Relaxed structures: P63/mmc AgAlO2(10-10) on Fd-3m Ge(110)

2 cells of AgAlO2(10-10) on 3 of Ge(110), with [1-210] along [001]; the film is strained by −1.4% and −1.8% in the plane and +0.9% along its normal. The learned potential PET-MAD placed the film on the substrate, for up to three pairs of terminations. DFT then relaxed up to 6 Å on each side of the interface, with the rest of the substrate held and the rest of the film rigid, and the same atoms of each slab alone.

The interface (32 Ag, 32 Al, 66 Ge, 6 H and 64 O atoms), relaxed in r2SCAN+rVV10:
200
Lattice="0 5.658 0 -12.0024 0 0 0 0 56" pbc="T T F"
H -11.991 1.942 6.75
H -7.991 1.942 6.75
H -3.99 1.942 6.75
H -10.001 5.136 6.746
H -6 5.136 6.746
H -1.999 5.136 6.746
Ge -11.999 2.852 7.992
Ge -7.998 2.852 7.992
Ge -3.997 2.852 7.992
Ge -9.998 4.229 7.992
Ge -5.997 4.229 7.992
Ge -1.997 4.229 7.992
Ge -9.998 0.001 9.963
Ge -5.998 0.001 9.963
Ge -1.997 0.001 9.963
Ge -11.998 1.418 9.963
Ge -7.998 1.418 9.963
Ge -3.997 1.418 9.963
Ge -12.001 2.829 11.966
Ge -8 2.829 11.966
Ge -3.999 2.829 11.966
Ge -9.999 4.246 11.965
Ge -5.999 4.246 11.965
Ge -1.998 4.246 11.965
Ge -10.002 0 13.966
Ge -6.001 0 13.966
Ge -2 0 13.966
Ge -8.002 1.415 13.966
Ge -4.001 1.415 13.966
Ge 0 1.415 13.966
Ge -8.002 2.829 15.967
Ge -4.001 2.829 15.967
Ge 0 2.829 15.967
Ge -10.002 4.244 15.967
Ge -6.001 4.244 15.967
Ge -2 4.244 15.967
Ge -10.002 0 17.967
Ge -6.001 0 17.967
Ge -2 0 17.967
Ge -8.002 1.415 17.967
Ge -4.001 1.415 17.967
Ge 0 1.415 17.967
Ge -8.002 2.829 19.967
Ge -4.001 2.829 19.967
Ge 0 2.829 19.967
Ge -10.002 4.244 19.967
Ge -6.001 4.244 19.967
Ge -2 4.244 19.967
Ge -10.002 0 21.968
Ge -6.001 0 21.968
Ge -2 0 21.968
Ge -8.002 1.415 21.968
Ge -4.001 1.415 21.968
Ge 0 1.415 21.968
Ge -8 2.853 23.946
Ge -1.999 4.23 23.945
Ge -12 2.822 23.973
Ge -4 2.822 23.973
Ge -10.018 4.26 24.004
Ge -5.982 4.26 24.004
Ge -7.999 1.344 25.913
Ge -1.998 5.637 25.913
Ge -10.076 0.044 26.02
Ge -5.922 0.043 26.021
Ge -3.918 1.466 26.003
Ge -0.078 1.467 26.004
Ge -7.998 3.047 27.597
Ge -10.284 3.989 27.813
Ge -5.711 3.987 27.814
Ge -1.998 4.418 27.983
Ge -3.695 2.639 28.148
Ge -0.298 2.641 28.149
O -10.223 4.436 29.713
O -5.768 4.434 29.715
Ag -7.995 1.558 29.779
O -10.055 1.538 29.945
O -5.936 1.535 29.945
Ag -7.996 4.46 29.938
Ag -1.992 4.673 30.474
Al -10.973 2.946 30.707
Al -5.016 2.943 30.705
Al -10.914 0.162 30.767
Al -5.075 0.159 30.767
Ag -1.992 1.712 31.257
O -11.938 1.548 31.509
O -4.049 1.545 31.507
O -11.923 4.391 31.482
O -4.065 4.387 31.479
O -10.044 0.136 32.396
O -5.943 0.133 32.396
Ag -7.993 0.166 32.379
O -10.052 2.985 32.359
Ag -7.993 2.975 32.359
O -5.934 2.982 32.36
Al -11.008 1.564 33.201
Al -4.977 1.56 33.2
Al -11.033 4.385 33.182
Al -4.952 4.382 33.181
Ag -1.991 0.15 33.881
Ag -1.991 2.986 33.915
O -11.939 0.148 34.014
O -4.046 0.145 34.012
O -11.938 2.973 34.014
O -4.047 2.97 34.011
O -10.055 1.563 34.852
Ag -7.992 1.562 34.87
O -5.928 1.559 34.852
O -10.058 4.389 34.851
Ag -7.992 4.387 34.862
O -5.925 4.385 34.851
Al -10.992 0.147 35.686
Al -4.991 0.143 35.685
Al -10.992 2.976 35.686
Al -4.991 2.972 35.685
Ag -1.989 1.549 36.519
O -11.928 1.561 36.521
O -4.054 1.56 36.52
O -11.928 4.39 36.521
O -4.054 4.389 36.52
Ag -1.989 4.378 36.519
O -10.056 0.15 37.358
Ag -7.99 0.136 37.361
O -5.926 0.142 37.357
O -10.056 2.979 37.358
Ag -7.99 2.965 37.361
O -5.926 2.971 37.357
Al -10.992 1.562 38.193
Al -4.991 1.558 38.192
Al -10.992 4.391 38.193
Al -4.991 4.387 38.192
O -11.928 0.146 39.028
O -4.054 0.145 39.028
Ag -1.989 0.134 39.026
O -11.928 2.975 39.028
O -4.054 2.974 39.028
Ag -1.989 2.963 39.026
O -10.056 1.564 39.866
Ag -7.99 1.55 39.869
O -5.926 1.557 39.865
O -10.056 4.393 39.866
Ag -7.99 4.379 39.869
O -5.926 4.386 39.865
Al -10.992 0.147 40.7
Al -4.991 0.143 40.7
Al -10.992 2.976 40.7
Al -4.991 2.972 40.7
Ag -1.989 1.549 41.534
O -11.928 1.561 41.536
O -4.054 1.56 41.535
O -11.928 4.39 41.536
O -4.054 4.389 41.535
Ag -1.989 4.378 41.534
O -10.056 0.15 42.373
Ag -7.99 0.136 42.376
O -5.926 0.142 42.372
O -10.056 2.979 42.373
Ag -7.99 2.965 42.376
O -5.926 2.971 42.372
Al -10.992 1.562 43.208
Al -4.991 1.558 43.207
Al -10.992 4.391 43.208
Al -4.991 4.387 43.207
O -11.921 0.146 44.035
O -4.062 0.143 44.035
O -11.921 2.975 44.035
O -4.062 2.972 44.035
Ag -1.99 0.137 44.059
Ag -1.99 2.966 44.059
O -10.042 1.561 44.879
Ag -7.991 1.552 44.913
O -5.94 1.558 44.878
O -10.042 4.39 44.879
Ag -7.991 4.381 44.913
O -5.94 4.387 44.878
Al -10.971 0.146 45.703
Al -5.013 0.143 45.703
Al -10.971 2.975 45.703
Al -5.013 2.972 45.703
O -11.934 1.561 46.481
O -4.05 1.557 46.482
O -11.934 4.39 46.481
O -4.05 4.386 46.482
Ag -1.99 1.55 46.593
Ag -1.99 4.379 46.593
O -10.072 0.145 47.455
Ag -7.992 0.138 47.467
O -5.912 0.143 47.454
O -10.072 2.974 47.455
Ag -7.992 2.967 47.467
O -5.912 2.972 47.454
Al -11.186 1.561 48.175
Al -4.798 1.558 48.175
Al -11.186 4.39 48.175
Al -4.798 4.387 48.175
O -11.904 0.146 49.039
O -4.082 0.143 49.039
O -11.904 2.975 49.039
O -4.082 2.972 49.039
Ag -1.991 0.142 49.232
Ag -1.991 2.971 49.232

The strained slab of P63/mmc AgAlO2(10-10) alone (32 Ag, 32 Al and 64 O atoms), relaxed in r2SCAN+rVV10:
128
Lattice="0 5.658 0 -12.0024 0 0 0 0 33.6" pbc="T T F"
Ag -7.991 1.561 7.026
Ag -7.991 4.39 7.026
O -10.078 1.564 7.206
O -5.903 1.56 7.205
O -10.078 4.393 7.206
O -5.903 4.389 7.205
Al -10.797 0.149 8.07
Al -5.184 0.146 8.069
Al -10.797 2.978 8.07
Al -5.184 2.975 8.069
O -11.917 1.563 8.784
O -4.063 1.56 8.783
Ag -1.989 1.56 8.764
O -11.917 4.393 8.784
O -4.063 4.389 8.783
Ag -1.989 4.389 8.764
Ag -7.99 0.145 9.651
Ag -7.99 2.974 9.651
O -10.049 0.149 9.753
O -5.932 0.146 9.753
O -10.049 2.978 9.753
O -5.932 2.975 9.753
Al -11.014 1.564 10.54
Al -4.967 1.56 10.54
Al -11.014 4.393 10.54
Al -4.967 4.389 10.54
Ag -1.989 0.144 11.33
Ag -1.989 2.973 11.33
O -11.94 0.149 11.359
O -4.04 0.146 11.358
O -11.94 2.979 11.359
O -4.04 2.975 11.358
O -10.062 1.565 12.204
Ag -7.99 1.559 12.189
O -5.918 1.561 12.204
O -10.062 4.394 12.204
Ag -7.99 4.388 12.189
O -5.919 4.39 12.204
Al -4.99 0.147 13.038
Al -10.991 0.151 13.039
Al -10.991 2.98 13.039
Al -4.99 2.976 13.038
O -11.926 1.564 13.874
O -4.053 1.563 13.874
Ag -1.987 1.552 13.872
O -11.926 4.393 13.874
O -4.053 4.392 13.874
Ag -1.987 4.381 13.872
Ag -7.989 0.139 14.715
O -5.925 0.146 14.711
O -10.054 0.153 14.712
O -10.054 2.982 14.712
Ag -7.989 2.968 14.715
O -5.925 2.975 14.711
Al -10.991 1.565 15.547
Al -4.99 1.561 15.546
Al -10.991 4.394 15.547
Al -4.99 4.39 15.546
O -11.926 0.15 16.382
O -4.053 0.149 16.381
Ag -1.987 0.138 16.38
O -11.926 2.979 16.382
O -4.053 2.978 16.381
Ag -1.987 2.966 16.38
O -10.054 1.568 17.219
Ag -7.989 1.554 17.222
O -5.925 1.56 17.218
O -10.054 4.397 17.219
Ag -7.989 4.383 17.222
O -5.925 4.389 17.218
Al -4.99 0.147 18.053
Al -10.991 0.151 18.054
Al -10.991 2.98 18.054
Al -4.99 2.976 18.053
O -11.926 1.564 18.889
O -4.053 1.563 18.889
Ag -1.987 1.552 18.887
O -11.926 4.393 18.889
O -4.053 4.392 18.889
Ag -1.987 4.381 18.887
Ag -7.989 0.139 19.73
O -5.925 0.146 19.725
O -10.054 0.153 19.727
O -10.054 2.982 19.727
Ag -7.989 2.968 19.73
O -5.925 2.975 19.725
Al -10.991 1.565 20.561
Al -4.99 1.561 20.56
Al -10.991 4.394 20.561
Al -4.99 4.39 20.56
O -11.92 0.149 21.388
O -4.061 0.147 21.388
Ag -1.988 0.141 21.412
O -11.92 2.978 21.388
O -4.061 2.976 21.388
Ag -1.988 2.97 21.412
O -10.041 1.565 22.233
O -5.939 1.561 22.232
O -10.041 4.394 22.233
O -5.939 4.39 22.232
Ag -7.989 1.556 22.267
Ag -7.989 4.385 22.267
Al -5.011 0.146 23.056
Al -10.97 0.15 23.056
Al -10.97 2.979 23.056
Al -5.011 2.975 23.056
O -11.933 1.564 23.834
O -4.048 1.561 23.835
O -11.933 4.393 23.834
O -4.048 4.39 23.835
Ag -1.989 1.553 23.947
Ag -1.989 4.382 23.947
O -10.071 0.149 24.809
Ag -7.99 0.141 24.821
O -5.911 0.147 24.808
O -10.071 2.978 24.809
Ag -7.99 2.97 24.821
O -5.911 2.976 24.808
Al -11.185 1.565 25.529
Al -4.796 1.561 25.528
Al -11.185 4.394 25.529
Al -4.796 4.39 25.528
O -11.902 0.149 26.392
O -4.08 0.146 26.392
O -11.902 2.978 26.392
O -4.08 2.975 26.392
Ag -1.989 0.145 26.585
Ag -1.989 2.974 26.585
